Sb3TeS2 (P-3m1)

Sb3TeS2 was derived from Bi3TeS2 (P-3m1; itself a constructed crystal) by replacing Bi by Sb.

VASP relaxed the cell in r2SCAN+D3(BJ), with PBE PAW potentials (S, Sb, Te), a 450 eV cutoff, Gaussian smearing of 0.1 eV. That geometry also served for the hybrid HSE06+D3(BJ) (VASP). A copy was also relaxed with rev-vdW-DF2 (VASP).

Computing times, on virtual CPUs of a shared AMD EPYC server
Method | k-points | One run
r2SCAN+D3(BJ) (VASP) | 9×9×2 | not given
r2SCAN+D3(BJ) (GPAW) | 9×9×2 | 18 min on 8 CPUs
rev-vdW-DF2 (VASP) | 9×9×2 | not given
mTASK (VASP) | 9×9×2 | not given
M11 (VASP) | 5×5×1 | not given
HSE06+D3(BJ) (VASP) | 8×8×2 | not given
One run is the wall time to compute the 12-atom cell from scratch, at fixed geometry with those k-points, plus any analysis of its bands, orbitals and charges, which differs between methods. HSE06+D3(BJ) (VASP) takes its exact exchange from every second k-point along each axis.

The HSE06+D3(BJ) k-mesh misses a band edge, which was reached by a step of 0.13 eV along the r2SCAN+D3(BJ) bands. Spin-orbit coupling is left out of the properties listed below, though the crystal holds Sb and Te. The formation energy's elemental references include the S8 molecule.

The crystal is trigonal (P-3m1). Its primitive cell in POSCAR format:
Sb3TeS2
1.0
4.052 0 0
-2.026 3.5091 0
0 0 23.499
S Te Sb
4 2 6
Direct
0.3333 0.6667 0.0578
0.6667 0.3333 0.9422
0.3333 0.6667 0.8127
0.6667 0.3333 0.1873
0 0 0.336
0 0 0.664
0 0 0.1136
0 0 0.8864
0.3333 0.6667 0.2592
0.6667 0.3333 0.7408
0.3333 0.6667 0.5348
0.6667 0.3333 0.4652

Method | Band gap (eV) | Formation energy (eV/atom) | Volume per atom (Å³) | Harmonic-mean electron mass (m_e)
r2SCAN+D3(BJ) | 0.35 | −0.191 | 27.84 | 0.187
HSE06+D3(BJ) | 0.45 | n/a | n/a | n/a
rev-vdW-DF2 | 0.02 | −0.219 | 27.67 | n/a

In r2SCAN+D3(BJ) the gap is nearly direct; the valence edge is mainly Sb p. M11 typically makes a semiconductor's gap 4.2 eV too wide. The hybrid M11 in the program VASP disagrees on the band gap, giving 3.22 eV.